Relaxed point defects in Al3BC3 (P-3c1)

Each is one defect in a periodic cell, named by the atoms that it adds and removes. Nearby atoms may have rearranged, and its site needn't be the most stable one. Unless it was free, the lattice is the bulk crystal's, which may come from another functional.

One C vacancy (Al54B18C53, charge +2), loosely relaxed in r2SCAN:
125
Lattice="8.8524 5.1109 0 0 10.2218 0 0 0 15.845" pbc="T T T"
B 0.006 0.005 0.036
B 5.903 3.41 0.132
B 8.849 8.523 0.129
B 2.948 8.529 0.163
C 2.953 1.714 1.312
C 5.898 6.819 1.297
C 8.846 11.926 1.292
C 2.945 5.117 1.441
C 5.902 10.223 1.431
C 0.005 0.003 1.492
C 5.901 3.407 1.568
C 2.938 8.538 1.613
C 8.847 8.518 1.564
Al 1.965 10.3 1.756
Al 2.019 3.39 1.926
Al 4.912 5.193 1.927
Al 1.875 6.757 1.934
Al 7.795 6.798 1.94
Al 5.016 8.494 1.931
Al 7.863 10.302 1.927
Al 4.872 11.884 1.927
Al 7.931 13.576 1.937
Al 5.89 3.419 3.697
Al 3.012 8.408 3.679
Al 8.837 8.526 3.703
C 1.944 3.407 3.959
Al 2.965 5.107 3.956
C 4.92 5.111 3.957
Al 8.749 5.109 3.995
C 1.948 6.814 3.967
C 7.865 6.831 3.965
C 4.924 8.52 3.964
Al 5.915 10.215 3.96
C 7.871 10.221 3.958
C 4.924 11.913 3.961
C 7.869 13.606 3.963
Al 5.893 6.799 4.214
Al 8.841 11.908 4.218
Al 3.009 1.809 4.251
Al 1.874 3.469 5.994
Al 4.913 5.029 5.986
Al 2.02 6.831 5.998
Al 7.919 6.879 5.988
Al 4.873 8.557 5.992
Al 7.862 10.143 5.989
Al 5.015 11.946 5.997
Al 7.791 13.637 5.989
Al 1.97 10.146 6.163
C 2.939 11.904 6.318
C 5.899 6.806 6.354
C 0.001 10.22 6.411
C 8.849 11.916 6.36
C 2.945 5.1 6.482
C 5.9 10.212 6.488
C 2.955 8.506 6.602
C 8.844 8.517 6.631
C 5.898 13.62 6.627
B 5.901 6.813 7.79
B 2.947 11.92 7.767
B 8.849 11.919 7.796
B 0.004 0.002 7.868
B 2.948 5.107 7.925
B 5.905 10.219 7.93
B 2.953 8.517 8.054
B 8.847 8.522 8.071
B 5.901 13.625 8.068
C 2.951 1.705 9.193
C 0 6.816 9.226
C 5.902 6.818 9.221
C 0.004 0.002 9.299
C 2.953 5.113 9.357
C 5.906 10.225 9.361
C 0.001 3.413 9.495
C 5.904 3.412 9.493
C 2.952 8.525 9.476
Al 1.038 1.666 9.856
Al 3.872 3.378 9.863
Al 0.987 5.186 9.874
Al 6.889 5.185 9.862
Al 4 6.767 9.866
Al 0.912 8.484 9.857
Al 6.819 8.485 9.869
Al 3.947 10.299 9.868
Al 6.948 11.884 9.871
Al 5.902 3.411 11.644
Al 2.95 8.524 11.634
Al 8.851 8.523 11.644
Al 0.003 0.004 11.895
C 0.985 1.703 11.88
C 3.931 3.401 11.88
C 0.983 5.109 11.887
Al 2.951 5.114 11.882
C 6.891 5.11 11.885
C 3.933 6.822 11.884
C 0.983 8.521 11.882
C 6.885 8.514 11.882
C 3.932 10.22 11.886
Al 5.908 10.226 11.885
C 6.887 11.931 11.883
Al 2.951 1.703 12.13
Al 0 6.815 12.12
Al 5.904 6.818 12.121
Al 0.912 1.743 13.903
Al 4 3.454 13.897
Al 0.987 5.039 13.9
Al 6.885 5.039 13.908
Al 3.871 6.845 13.903
Al 1.042 8.555 13.907
Al 6.95 8.56 13.894
Al 3.944 10.147 13.904
Al 6.82 11.962 13.896
C 2.951 1.706 14.284
C 0.003 6.82 14.272
C 5.904 6.821 14.275
C 0.001 0.006 14.45
C 2.951 5.115 14.41
C 5.902 10.226 14.402
C 0.002 3.412 14.543
C 5.903 3.411 14.545
C 2.952 8.522 14.581
B 2.951 1.709 15.706
B 5.902 6.82 15.7
B 8.849 11.926 15.697
B 2.948 5.115 15.843
B 5.905 10.224 15.834

One C vacancy (Al54B18C53, charge -2), loosely relaxed in r2SCAN:
125
Lattice="8.8524 5.1109 0 0 10.2218 0 0 0 15.845" pbc="T T T"
B 2.971 1.714 0.034
B 5.9 6.816 0.095
B 2.954 8.512 0.11
B 8.847 8.536 0.107
B 8.851 11.917 0.093
B 5.902 13.627 0.113
B 8.836 15.306 0.529
C 2.937 5.087 1.267
C 5.89 10.196 1.271
C 5.844 6.809 1.528
C 2.977 8.463 1.539
C 8.841 8.536 1.537
C 2.973 11.928 1.472
C 8.843 11.856 1.527
C 5.847 13.587 1.542
Al 7.943 6.648 1.731
Al 1.79 10.215 1.718
Al 7.94 13.748 1.72
Al 2.002 3.454 1.909
Al 4.819 5.097 1.919
Al 1.998 6.718 1.92
Al 4.95 8.567 1.928
Al 7.774 10.205 1.928
Al 4.939 11.832 1.92
Al 5.912 6.797 3.675
Al 2.929 8.518 3.659
Al 8.829 8.482 3.662
Al 2.931 11.891 3.704
Al 8.829 11.926 3.674
Al 5.913 13.609 3.658
C 1.954 3.391 3.923
C 4.912 5.094 3.932
C 1.955 6.802 3.933
C 7.871 6.781 3.883
C 4.909 8.506 3.945
C 1.933 10.208 3.868
C 7.857 10.206 3.942
C 4.91 11.906 3.932
C 7.87 13.634 3.882
Al 2.941 5.094 4.202
Al 5.891 10.202 4.216
Al 8.84 15.316 4.171
Al 1.904 3.313 5.939
Al 5.005 5.091 5.948
Al 1.908 6.881 5.949
Al 7.819 6.867 5.93
Al 2.035 10.195 5.915
Al 4.868 11.991 5.946
Al 7.818 13.545 5.929
Al 4.86 8.42 5.956
Al 7.953 10.203 5.956
C 2.937 5.088 6.33
C 5.89 10.202 6.344
C 8.842 15.31 6.315
C 2.934 11.897 6.511
C 5.898 6.79 6.573
C 2.932 8.503 6.589
C 8.839 8.489 6.589
C 8.838 11.912 6.571
C 5.896 13.609 6.59
B 0.006 0.003 7.746
B 2.951 5.108 7.76
B 5.898 10.225 7.773
B 2.942 11.918 7.944
B 0.004 3.392 8.027
B 5.912 6.81 8.008
B 2.942 8.529 8.026
B 8.851 11.937 8.006
B 5.908 13.632 8.027
C 0.018 0.026 9.185
C 2.965 5.127 9.203
C 5.908 10.245 9.215
C 2.959 1.724 9.378
C 0.012 6.841 9.445
C 5.918 6.833 9.448
C 0.018 3.42 9.465
C 5.916 3.43 9.466
C 2.961 8.547 9.465
Al 0.996 1.636 9.9
Al 3.886 3.449 9.878
Al 1.063 5.133 9.87
Al 6.992 5.134 9.891
Al 3.916 6.771 9.87
Al 0.943 8.614 9.89
Al 6.856 8.594 9.874
Al 3.995 10.279 9.886
Al 6.866 11.88 9.876
Al 0.021 3.411 11.72
Al 5.918 3.441 11.717
Al 2.945 8.539 11.724
Al 0.02 6.848 11.767
Al 5.921 6.817 11.761
C 0.982 1.706 11.932
C 3.942 3.426 11.897
C 0.995 5.126 11.889
C 6.91 5.124 11.919
C 3.944 6.832 11.89
C 0.987 8.548 11.918
C 6.897 8.534 11.893
C 3.944 10.24 11.906
C 6.894 11.943 11.896
Al 2.94 1.726 11.98
Al 2.961 5.134 12.151
Al 5.914 10.24 12.16
Al 0.007 0.013 12.255
Al 4.013 3.392 13.919
Al 0.913 5.128 13.91
Al 3.986 6.905 13.913
Al 6.946 8.456 13.915
Al 3.876 10.205 13.927
Al 6.94 12.025 13.916
Al 0.948 1.704 14.042
Al 6.922 5.126 14.042
Al 0.984 8.557 14.04
C 2.964 5.139 14.26
C 5.92 10.242 14.263
C 2.977 1.733 14.439
C 0.01 0.018 14.535
C 0.01 3.444 14.52
C 5.912 3.426 14.525
C 0.014 6.825 14.504
C 5.909 6.841 14.506
C 2.97 8.53 14.522
B 2.95 5.115 15.682
B 5.907 10.217 15.685

One C vacancy (Al54B18C53, charge +1, atomic moments summing to 0.3 μB), loosely relaxed in r2SCAN:
125
Lattice="8.8524 5.1109 0 0 10.2218 0 0 0 15.845" pbc="T T T"
B 2.948 5.115 0.009
B 5.9 3.409 0.139
B 8.85 8.521 0.133
B 2.937 8.544 0.155
C 2.96 1.733 1.288
C 5.896 6.818 1.309
C 8.845 11.928 1.296
C 8.819 5.112 1.422
C 5.899 10.222 1.432
C 2.944 5.115 1.451
C 2.941 8.527 1.6
C 8.846 8.516 1.566
C 5.898 13.625 1.574
Al 1.94 10.318 1.771
Al 2.025 3.379 1.934
Al 4.912 5.19 1.932
Al 1.883 6.767 1.937
Al 7.802 6.777 1.941
Al 4.997 8.493 1.934
Al 7.862 10.3 1.929
Al 4.856 11.883 1.932
Al 7.935 13.594 1.934
Al 5.895 3.412 3.698
Al 2.959 8.498 3.687
Al 8.842 8.517 3.704
C 1.952 3.382 3.964
Al 2.956 5.104 3.957
C 4.92 5.109 3.958
C 1.957 6.833 3.965
C 7.884 6.81 3.965
C 4.902 8.522 3.962
Al 0.002 10.218 4.035
Al 5.904 10.212 3.963
C 7.869 10.22 3.96
C 4.902 11.908 3.963
C 7.887 13.624 3.96
Al 2.958 1.718 4.248
Al 5.899 6.803 4.207
Al 8.848 11.913 4.214
Al 1.883 3.456 5.994
Al 4.913 5.027 5.982
Al 2.028 6.834 5.99
Al 7.92 6.87 5.986
Al 4.864 8.551 5.988
Al 7.863 10.14 5.988
Al 5.001 11.946 5.996
Al 7.794 13.642 5.985
Al 1.983 10.12 6.155
C 5.9 6.802 6.35
C 2.947 11.915 6.334
C 8.836 5.106 6.419
C 8.85 11.913 6.36
C 2.945 5.096 6.476
C 5.898 10.209 6.488
C 2.975 8.468 6.635
C 8.846 8.512 6.632
C 5.898 13.618 6.621
B 5.901 6.812 7.786
B 2.938 11.907 7.779
B 8.851 11.921 7.794
B 2.95 5.108 7.918
B 0.013 10.225 7.871
B 5.903 10.218 7.929
B 2.957 8.509 8.078
B 8.848 8.52 8.071
B 5.903 13.626 8.061
C 2.951 1.707 9.212
C 0.002 6.82 9.226
C 5.902 6.819 9.219
C 0.008 0.006 9.307
C 2.954 5.119 9.353
C 5.905 10.227 9.362
C 0.001 3.415 9.496
C 5.906 3.415 9.487
C 2.95 8.531 9.503
Al 1.041 1.658 9.863
Al 3.87 3.379 9.858
Al 0.989 5.188 9.872
Al 6.901 5.19 9.861
Al 3.999 6.777 9.867
Al 0.912 8.495 9.864
Al 6.818 8.485 9.868
Al 3.941 10.3 9.875
Al 6.949 11.886 9.868
Al 0.004 3.409 11.639
Al 5.907 3.41 11.637
Al 2.953 8.524 11.637
Al 0.001 0.006 11.93
C 0.988 1.705 11.877
C 3.938 3.411 11.878
C 0.979 5.112 11.887
Al 2.948 5.117 11.883
C 6.883 5.114 11.883
C 3.937 6.819 11.89
C 0.985 8.522 11.881
C 6.89 8.52 11.883
C 3.932 10.224 11.887
Al 5.903 10.227 11.888
C 6.89 11.928 11.883
Al 2.955 1.71 12.123
Al 0.003 6.822 12.123
Al 5.905 6.824 12.125
Al 0.919 1.75 13.891
Al 3.998 3.452 13.898
Al 0.989 5.04 13.903
Al 6.881 5.039 13.906
Al 3.869 6.85 13.91
Al 1.05 8.553 13.896
Al 6.95 8.561 13.898
Al 3.94 10.15 13.899
Al 6.819 11.965 13.898
C 2.951 1.707 14.265
C 0.003 6.82 14.275
C 5.905 6.821 14.285
C 0.005 0.007 14.385
C 2.952 5.116 14.419
C 5.903 10.229 14.403
C 0.003 3.413 14.545
C 5.902 3.411 14.551
C 2.951 8.527 14.566
B 2.95 1.712 15.69
B 5.901 6.819 15.714
B 8.849 11.927 15.702
B 0.001 0.004 15.82
B 5.903 10.225 15.837

One C vacancy (Al54B18C53, charge -1, atomic moments summing to 0.5 μB), loosely relaxed in r2SCAN:
125
Lattice="8.8524 5.1109 0 0 10.2218 0 0 0 15.845" pbc="T T T"
B 2.957 11.925 0.043
B 5.904 3.409 0.082
B 0.005 6.801 0.069
B 5.889 6.824 0.089
B 2.964 8.503 0.103
B 8.846 8.534 0.095
B 8.829 5.177 0.493
C 2.943 5.089 1.268
C 5.895 10.22 1.271
C 5.897 3.408 1.517
C 0.007 6.789 1.506
C 5.832 6.836 1.524
C 2.981 8.471 1.536
C 8.844 8.553 1.529
C 2.948 11.918 1.482
Al 7.883 6.716 1.755
Al 1.832 10.165 1.784
Al 7.971 13.737 1.815
Al 2 3.463 1.915
Al 4.824 5.119 1.92
Al 2.011 6.724 1.924
Al 4.953 8.591 1.935
Al 7.779 10.235 1.928
Al 4.951 11.852 1.919
Al 5.902 6.812 3.701
Al 2.944 8.513 3.694
Al 8.836 8.5 3.674
Al 2.933 11.902 3.713
Al 8.849 11.927 3.723
Al 5.913 13.629 3.686
C 1.958 3.398 3.929
C 4.915 5.107 3.933
C 1.967 6.806 3.938
C 7.869 6.795 3.88
C 1.943 10.208 3.882
C 7.862 10.221 3.94
C 4.915 11.927 3.929
C 7.882 13.646 3.89
C 4.916 8.524 3.951
Al 2.946 5.097 4.207
Al 8.848 5.116 4.192
Al 5.897 10.22 4.217
Al 1.91 3.323 5.947
Al 7.82 6.885 5.936
Al 2.044 10.205 5.936
Al 7.827 13.561 5.944
Al 5.004 5.105 5.953
Al 1.924 6.884 5.957
Al 4.869 8.44 5.963
Al 7.954 10.214 5.959
Al 4.872 12.003 5.951
C 2.944 5.095 6.331
C 5.896 10.22 6.339
C 8.847 15.328 6.326
C 2.941 11.908 6.536
C 5.902 6.805 6.57
C 2.941 8.512 6.586
C 8.842 8.504 6.585
C 8.847 11.924 6.559
C 5.904 13.623 6.578
B 0.003 0.004 7.759
B 2.952 5.105 7.762
B 5.9 10.228 7.769
B 0 3.395 8.022
B 0.001 6.823 7.995
B 5.91 6.81 8.005
B 2.945 8.522 8.023
B 2.944 11.918 7.971
B 5.909 13.632 8.015
C 0.009 0.009 9.201
C 2.959 5.115 9.203
C 5.905 10.232 9.21
C 2.951 1.71 9.409
C 0.008 6.826 9.434
C 5.911 6.819 9.444
C 0.011 3.407 9.461
C 5.911 3.418 9.454
C 2.955 8.528 9.462
Al 0.977 1.639 9.883
Al 3.892 3.451 9.872
Al 1.057 5.122 9.868
Al 6.965 5.117 9.878
Al 3.911 6.755 9.868
Al 0.946 8.58 9.877
Al 6.849 8.581 9.872
Al 3.999 10.25 9.879
Al 6.864 11.87 9.873
Al 0.009 3.403 11.726
Al 5.913 3.421 11.739
Al 2.948 8.524 11.723
Al 0.013 6.829 11.786
Al 5.914 6.81 11.764
C 0.973 1.688 11.929
Al 2.942 1.708 11.877
C 3.938 3.411 11.889
C 0.991 5.111 11.885
C 6.909 5.112 11.921
C 3.939 6.815 11.888
C 0.983 8.536 11.919
C 6.89 8.52 11.89
C 3.939 10.223 11.896
C 6.89 11.926 11.891
Al 2.957 5.117 12.143
Al 0.005 10.222 12.107
Al 5.908 10.226 12.149
Al 3.991 3.363 13.908
Al 0.913 5.107 13.905
Al 3.978 6.888 13.909
Al 6.936 8.45 13.911
Al 3.865 10.205 13.917
Al 6.929 12.001 13.909
Al 0.946 1.683 14.024
Al 6.927 5.129 14.026
Al 0.985 8.554 14.027
C 2.958 5.12 14.258
C 5.91 10.229 14.26
C 2.962 1.713 14.453
C 0.004 3.423 14.509
C 5.909 3.415 14.497
C 0.009 6.813 14.482
C 5.905 6.828 14.5
C 2.966 8.519 14.517
C 0.009 10.219 14.657
B 2.95 5.106 15.681
B 5.903 10.222 15.682

One Al vacancy (Al53B18C54, charge -3), relaxed in r2SCAN:
125
Lattice="8.8524 5.1109 0 0 10.2218 0 0 0 15.845" pbc="T T T"
B 2.958 1.715 0.059
B 5.908 3.413 0.139
B 8.848 8.521 0.13
B 8.851 15.329 0.116
B 2.946 8.52 0.165
C 2.945 5.109 1.313
C 5.886 6.804 1.31
C 5.91 10.194 1.313
C 8.845 11.892 1.308
C 3.02 1.815 1.46
C 8.7 5.091 1.509
C 3.026 8.36 1.547
C 8.834 8.517 1.551
C 5.898 13.613 1.557
Al 2.03 3.451 1.906
Al 4.871 5.175 1.933
Al 1.95 6.752 1.921
Al 7.777 6.77 1.921
Al 4.961 8.485 1.922
Al 7.824 10.277 1.938
Al 4.926 11.857 1.901
Al 7.908 13.574 1.915
Al 2.874 8.62 3.549
Al 0.137 10.205 3.563
Al 2.872 11.787 3.557
Al 0 3.384 3.702
Al 5.899 13.61 3.698
C 1.966 3.379 3.925
C 4.912 5.106 3.942
C 1.959 6.817 3.94
C 7.88 6.794 3.939
C 4.902 8.515 3.941
C 7.862 10.212 3.948
C 4.894 11.914 3.922
C 7.872 13.63 3.938
Al 2.926 5.096 4.129
C 1.964 10.202 4.115
Al 5.878 10.215 4.137
Al 5.909 6.818 4.152
Al 8.847 11.927 4.158
Al 1.94 3.297 5.927
Al 7.964 6.771 5.939
Al 2.016 6.898 5.937
Al 4.796 8.512 5.936
Al 4.838 11.986 5.926
Al 7.834 13.716 5.939
Al 4.949 5.031 5.951
Al 7.902 10.134 5.955
Al 1.96 10.212 6.029
C 2.939 5.088 6.355
C 5.9 6.797 6.353
C 5.882 10.211 6.365
C 8.846 11.917 6.362
C 2.953 1.708 6.598
C 0.006 3.373 6.605
C 8.821 5.096 6.644
C 5.894 13.607 6.597
C 2.948 8.49 6.683
B 2.949 5.106 7.785
B 0.002 6.823 7.789
B 5.903 6.817 7.781
B 5.887 10.227 7.794
B 2.963 1.724 8.011
B 0.009 3.395 8.037
B 5.897 3.405 8.03
B 8.834 5.113 8.061
B 2.961 8.505 8.103
C 2.957 5.129 9.229
C 0.007 6.827 9.232
C 5.903 6.837 9.225
C 5.906 10.237 9.238
C 2.967 1.722 9.448
C 0.01 0.016 9.502
C 0.006 3.426 9.478
C 5.907 3.423 9.472
C 2.962 8.535 9.537
Al 1.033 1.702 9.909
Al 3.875 3.457 9.889
Al 1.032 5.192 9.857
Al 6.862 5.198 9.877
Al 3.981 6.755 9.868
Al 0.941 8.472 9.896
Al 6.806 8.531 9.857
Al 4.001 10.277 9.906
Al 6.932 11.864 9.86
Al -0.001 3.427 11.656
Al 5.909 3.417 11.654
Al 2.96 8.527 11.67
Al 0.005 0.013 11.771
C 0.978 1.725 11.919
C 3.948 3.423 11.906
C 0.992 5.123 11.883
C 6.883 5.116 11.896
C 3.943 6.818 11.891
C 0.99 8.524 11.907
C 6.883 8.524 11.884
C 3.941 10.229 11.915
C 6.892 11.932 11.887
Al 2.954 1.72 11.966
Al 2.965 5.123 12.126
Al 0.012 6.833 12.135
Al 5.904 6.816 12.137
Al 5.899 10.232 12.125
Al 0.969 1.7 13.946
Al 3.995 3.371 13.936
Al 0.951 5.049 13.909
Al 6.944 5.054 13.928
Al 3.885 6.921 13.922
Al 6.974 8.526 13.91
Al 1.045 8.614 13.933
Al 3.854 10.203 13.941
Al 6.85 12.01 13.913
C 2.956 5.129 14.298
C 0.008 6.831 14.291
C 5.912 6.83 14.294
C 5.911 10.239 14.296
C 2.954 1.718 14.427
C 0.013 0.016 14.492
C 0.012 3.413 14.537
C 5.913 3.431 14.544
C 2.945 8.547 14.543
B 2.95 5.12 15.737
B 0 6.808 15.727
B 5.9 6.815 15.732
B 5.91 10.217 15.733

One Al vacancy (Al53B18C54, charge -2, atomic moments summing to 0.6 μB), loosely relaxed in r2SCAN:
125
Lattice="8.8524 5.1109 0 0 10.2218 0 0 0 15.845" pbc="T T T"
B 2.958 1.718 0.061
B 5.902 3.408 0.131
B 8.85 5.112 0.106
B 8.845 8.521 0.128
B 2.951 8.518 0.152
C 2.946 5.096 1.312
C 5.884 6.795 1.307
C 5.915 10.185 1.31
C 8.847 11.887 1.305
C 3.027 1.828 1.476
C 8.696 5.098 1.507
C 3.033 8.359 1.54
C 8.829 8.516 1.552
C 5.887 13.607 1.555
Al 1.99 3.47 1.938
Al 4.869 5.176 1.941
Al 1.939 6.749 1.928
Al 7.768 6.784 1.929
Al 4.974 8.48 1.925
Al 7.825 10.276 1.944
Al 4.956 11.822 1.935
Al 7.92 13.556 1.927
Al 2.889 8.617 3.55
Al 0.125 10.22 3.571
Al 2.886 11.821 3.605
Al 8.841 8.497 3.728
Al 5.901 13.618 3.713
C 1.959 3.388 3.942
C 4.91 5.105 3.948
C 1.959 6.822 3.942
C 7.874 6.795 3.945
C 4.905 8.515 3.945
C 4.901 11.914 3.938
C 7.877 13.634 3.938
C 7.861 10.216 3.954
C 1.968 10.207 4.102
Al 2.929 5.104 4.152
Al 5.904 6.815 4.166
Al 5.883 10.209 4.166
Al 8.848 11.927 4.173
Al 1.936 3.304 5.947
Al 7.96 6.771 5.948
Al 2.016 6.902 5.944
Al 4.795 8.509 5.944
Al 4.844 11.985 5.946
Al 7.835 13.717 5.945
Al 4.949 5.031 5.959
Al 7.904 10.139 5.964
Al 1.96 10.21 6.034
C 2.939 5.091 6.356
C 5.899 6.796 6.355
C 5.882 10.209 6.366
C 8.847 11.921 6.36
C 2.952 1.707 6.608
C 0.002 3.374 6.603
C 8.825 5.096 6.639
C 5.897 13.608 6.596
C 2.946 8.495 6.679
B 2.948 5.109 7.787
B 0.003 6.825 7.788
B 5.902 6.816 7.783
B 5.89 10.224 7.795
B 2.961 1.721 8.025
B 0.005 3.398 8.035
B 5.9 3.405 8.03
B 8.836 5.112 8.057
B 2.96 8.505 8.1
C 2.957 5.131 9.23
C 0.007 6.827 9.23
C 5.902 6.835 9.226
C 5.909 10.236 9.237
C 0.007 0.014 9.497
C 2.966 1.721 9.463
C 0.004 3.428 9.474
C 5.907 3.423 9.47
C 2.962 8.532 9.532
Al 1.017 1.705 9.897
Al 3.882 3.467 9.877
Al 1.03 5.193 9.854
Al 6.86 5.197 9.873
Al 3.981 6.755 9.866
Al 0.942 8.47 9.891
Al 6.806 8.528 9.855
Al 4.008 10.262 9.896
Al 6.934 11.865 9.856
Al 5.913 3.413 11.648
Al 8.851 8.54 11.65
Al 2.96 8.525 11.665
Al 0.004 0.011 11.753
C 0.979 1.724 11.911
Al 2.954 1.718 11.863
C 3.948 3.422 11.9
C 0.99 5.124 11.879
C 6.883 5.115 11.893
C 3.944 6.816 11.888
C 0.991 8.526 11.902
C 6.884 8.525 11.88
C 3.941 10.229 11.906
C 6.893 11.93 11.883
Al 2.961 5.123 12.113
Al 0.013 6.835 12.126
Al 5.906 6.818 12.128
Al 5.902 10.232 12.112
Al 0.963 1.711 13.93
Al 3.993 3.371 13.917
Al 0.948 5.05 13.903
Al 6.94 5.056 13.918
Al 3.89 6.918 13.914
Al 6.972 8.526 13.903
Al 1.044 8.61 13.924
Al 3.863 10.204 13.925
Al 6.852 12.005 13.906
C 2.955 5.123 14.296
C 0.008 6.831 14.288
C 5.912 6.827 14.291
C 5.91 10.239 14.292
C 0.016 0.017 14.493
C 2.948 1.709 14.456
C 0.01 3.414 14.536
C 5.91 3.425 14.539
C 2.947 8.549 14.536
B 2.95 5.111 15.731
B 0.001 6.806 15.722
B 5.899 6.81 15.728
B 5.911 10.213 15.727

One B vacancy (Al54B17C54, charge -3), loosely relaxed in r2SCAN:
125
Lattice="8.8524 5.1109 0 0 10.2218 0 0 0 15.845" pbc="T T T"
B 2.954 5.111 0.112
B 2.951 8.52 0.098
B 5.9 10.224 0.112
B 5.901 13.628 0.09
B 8.85 15.33 0.113
C 5.893 6.801 1.282
C 2.947 11.918 1.282
C 8.846 11.918 1.282
C 2.957 5.106 1.545
C 2.944 8.511 1.532
C 5.89 10.218 1.544
C 5.894 13.619 1.526
C 8.846 15.31 1.545
C 8.844 8.506 1.688
Al 1.876 3.333 1.89
Al 4.959 5.178 1.938
Al 1.878 6.801 1.934
Al 7.843 6.916 1.891
Al 4.967 8.442 1.934
Al 7.969 10.175 1.89
Al 1.996 10.297 1.934
Al 4.825 11.922 1.938
Al 7.906 13.544 1.938
Al 2.944 5.081 3.725
Al 8.826 5.12 3.723
Al 2.947 8.514 3.743
Al 8.848 8.512 3.704
Al 5.922 10.225 3.723
Al 5.897 13.622 3.758
C 4.919 8.517 3.95
C 1.996 3.404 3.976
C 4.915 5.106 3.957
C 1.965 6.809 3.95
C 7.847 6.784 3.976
C 1.959 10.221 3.951
C 7.852 10.248 3.978
C 4.914 11.922 3.955
C 7.865 13.626 3.955
Al 2.944 1.713 4.21
Al 5.91 6.802 4.211
Al 8.837 11.911 4.212
Al 1.924 3.483 5.946
Al 7.952 6.8 5.948
Al 7.816 10.144 5.947
Al 4.861 5.04 5.973
Al 2.046 6.803 5.967
Al 4.878 8.588 5.967
Al 1.916 10.15 5.966
Al 4.997 11.906 5.972
Al 7.833 13.701 5.973
C 0.004 6.814 6.344
C 5.883 6.808 6.345
C 2.948 11.906 6.343
C 8.847 8.508 6.501
C 2.943 5.11 6.602
C 2.946 8.51 6.578
C 0.001 10.21 6.602
C 5.891 10.209 6.602
C 5.897 13.619 6.586
B 2.949 1.706 7.768
B 0.002 6.815 7.769
B 5.903 6.815 7.769
B 0 3.407 7.923
B 0 -0.001 8.035
B 2.951 5.113 8.035
B 2.951 8.519 8.012
B 5.903 10.22 8.035
B 5.902 13.628 8.021
C 2.953 1.72 9.204
C 0.002 6.818 9.206
C 5.916 6.822 9.206
C 0.006 3.418 9.345
C 2.956 8.529 9.449
C 5.906 3.416 9.457
C 2.965 5.117 9.467
C 8.851 5.117 9.467
C 5.91 10.237 9.467
Al 1.035 1.775 9.892
Al 3.897 3.345 9.875
Al 0.907 5.126 9.892
Al 6.849 5.186 9.877
Al 4.028 6.819 9.872
Al 0.943 8.45 9.872
Al 6.925 8.449 9.893
Al 3.897 10.306 9.872
Al 6.971 11.928 9.876
Al 0.02 0.019 11.686
Al 5.906 3.411 11.711
Al 2.936 5.127 11.688
Al 2.956 8.524 11.692
Al 5.909 10.206 11.688
C 1.01 1.679 11.859
C 3.934 3.412 11.889
C 0.999 5.146 11.862
C 6.89 5.115 11.889
C 3.94 6.819 11.884
C 0.988 8.522 11.885
C 6.856 8.515 11.862
C 3.938 10.226 11.885
C 6.893 11.924 11.888
Al 0.006 3.413 12.13
Al 2.937 1.703 12.164
Al 0.023 6.809 12.164
Al 5.91 6.84 12.163
Al 0.879 1.749 13.949
Al 3.964 3.484 13.909
Al 1.012 5.008 13.95
Al 6.939 5.055 13.91
Al 3.855 6.813 13.907
Al 1.021 8.6 13.907
Al 6.977 8.595 13.95
Al 3.989 10.161 13.906
Al 6.813 11.917 13.908
C 0.009 3.419 14.144
C 0.004 6.842 14.269
C 5.892 6.814 14.269
C 2.968 11.928 14.268
C 5.907 3.414 14.502
C 2.969 5.126 14.525
C 2.957 8.528 14.509
C 0.004 10.218 14.525
C 5.898 10.235 14.523
B 0.001 6.814 15.693
B 5.9 6.813 15.693
B 2.951 11.923 15.693
